Relaxed structures: Pm-3m YMg(100) on Fm-3m Co(100)

2 cells of YMg(100) on 5 of Co(100), with [01-1] along [01-3]; the film is strained by +3.0% and +3.0% in the plane and −3.2% along its normal. The learned potential PET-MAD placed the film on the substrate, for up to three pairs of terminations. DFT then relaxed up to 6 Å on each side of the interface, with the rest of the substrate held and the rest of the film rigid, and the same atoms of each slab alone.

The interface (35 Co, 8 Mg and 8 Y atoms), relaxed in r2SCAN+rVV10:
51
Lattice="2.4765 4.953 0 -4.953 2.4765 0 0 0 40.32" pbc="T T F"
Co 0 0 7.403
Co -2.477 2.477 7.403
Co 0 2.477 7.403
Co -2.477 4.953 7.403
Co 0 4.953 7.403
Co -1.238 1.238 9.154
Co -3.715 3.715 9.154
Co -1.238 3.715 9.154
Co 1.238 3.715 9.154
Co -1.238 6.191 9.154
Co 0 0 10.905
Co -2.477 2.477 10.905
Co 0 2.477 10.905
Co -2.477 4.953 10.905
Co 0 4.953 10.905
Co -1.238 1.238 12.656
Co -3.715 3.715 12.656
Co -1.238 3.715 12.656
Co 1.238 3.715 12.656
Co -1.238 6.191 12.656
Co -4.944 2.482 14.404
Co -2.484 2.486 14.399
Co 0 2.477 14.398
Co -2.469 4.944 14.399
Co -0.009 4.947 14.404
Co -1.216 1.272 16.091
Co 1.216 3.681 16.091
Co -1.239 6.191 16.137
Co -3.695 3.709 16.176
Co -1.258 3.72 16.176
Co 2.412 4.91 17.756
Co 0.064 4.997 17.756
Co 0 2.476 17.892
Co -2.437 2.426 17.977
Co -2.515 5.003 17.978
Y -4.284 3.196 20.094
Y -0.663 4.231 20.094
Mg -1.88 1.801 22.031
Mg -3.066 5.626 22.03
Y -4.319 3.117 23.793
Y -0.627 4.31 23.793
Mg -1.854 1.856 25.622
Mg -3.092 5.571 25.622
Y -4.33 3.095 27.462
Y -0.616 4.333 27.462
Mg -1.853 1.855 29.267
Mg -3.091 5.57 29.267
Y -4.332 3.092 31.117
Y -0.617 4.33 31.117
Mg -1.853 1.852 32.968
Mg -3.091 5.567 32.968

The strained slab of Pm-3m YMg(100) alone (8 Mg and 8 Y atoms), relaxed in r2SCAN+rVV10:
16
Lattice="2.4765 4.953 0 -4.953 2.4765 0 0 0 25.92" pbc="T T F"
Y -4.328 3.094 6.583
Y -0.614 4.332 6.583
Mg -1.85 1.859 8.327
Mg -3.088 5.574 8.327
Y -4.331 3.096 10.159
Y -0.616 4.334 10.159
Mg -1.851 1.857 11.992
Mg -3.089 5.571 11.992
Y -4.327 3.095 13.832
Y -0.613 4.333 13.832
Mg -1.85 1.856 15.636
Mg -3.088 5.571 15.636
Y -4.329 3.092 17.486
Y -0.614 4.33 17.486
Mg -1.851 1.852 19.337
Mg -3.089 5.567 19.337

The interface (35 Co, 8 Mg and 8 Y atoms), relaxed in r2SCAN+rVV10:
51
Lattice="2.4765 4.953 0 -4.953 2.4765 0 0 0 38.4" pbc="T T F"
Co 0 0 7.102
Co -2.477 2.477 7.102
Co 0 2.477 7.102
Co -2.477 4.953 7.102
Co 0 4.953 7.102
Co -1.238 1.238 8.854
Co -3.715 3.715 8.854
Co -1.238 3.715 8.854
Co 1.238 3.715 8.854
Co -1.238 6.191 8.854
Co 0 0 10.605
Co -2.477 2.477 10.605
Co 0 2.477 10.605
Co -2.477 4.953 10.605
Co 0 4.953 10.605
Co -1.238 1.238 12.356
Co -3.715 3.715 12.356
Co -1.238 3.715 12.356
Co 1.238 3.715 12.356
Co -1.238 6.191 12.356
Co -2.477 2.477 14.093
Co -0.002 2.481 14.096
Co -2.472 4.955 14.098
Co -0.006 4.951 14.098
Co -2.476 7.426 14.096
Co -1.262 1.233 15.799
Co -3.693 3.722 15.799
Co -1.226 3.703 15.818
Co 1.237 3.716 15.813
Co -1.253 6.205 15.818
Co -0.076 0.078 17.523
Co 0.073 2.402 17.523
Co -2.478 2.478 17.532
Co -2.48 4.947 17.572
Co 0.001 4.962 17.572
Mg -1.038 3.474 19.394
Mg -1.443 6.437 19.395
Y -3.509 4.41 20.348
Y 1.028 5.502 20.347
Mg -0.739 3.212 22.349
Mg -1.745 6.705 22.349
Y -3.099 4.34 24.201
Y 0.615 5.578 24.201
Mg -0.623 3.101 26.042
Mg -1.861 6.816 26.042
Y -3.102 4.34 27.873
Y 0.612 5.579 27.873
Mg -0.622 3.103 29.705
Mg -1.86 6.818 29.705
Y -3.101 4.338 31.451
Y 0.614 5.576 31.451

The strained slab of Pm-3m YMg(100) alone (8 Mg and 8 Y atoms), relaxed in r2SCAN+rVV10:
16
Lattice="2.4765 4.953 0 -4.953 2.4765 0 0 0 25.92" pbc="T T F"
Mg -0.626 3.099 6.583
Mg -1.864 6.813 6.583
Y -3.104 4.338 8.434
Y 0.61 5.577 8.434
Mg -0.625 3.102 10.285
Mg -1.863 6.817 10.285
Y -3.103 4.34 12.088
Y 0.611 5.579 12.088
Mg -0.627 3.102 13.928
Mg -1.865 6.817 13.928
Y -3.106 4.341 15.76
Y 0.608 5.579 15.76
Mg -0.626 3.104 17.591
Mg -1.864 6.819 17.591
Y -3.105 4.339 19.337
Y 0.61 5.577 19.337
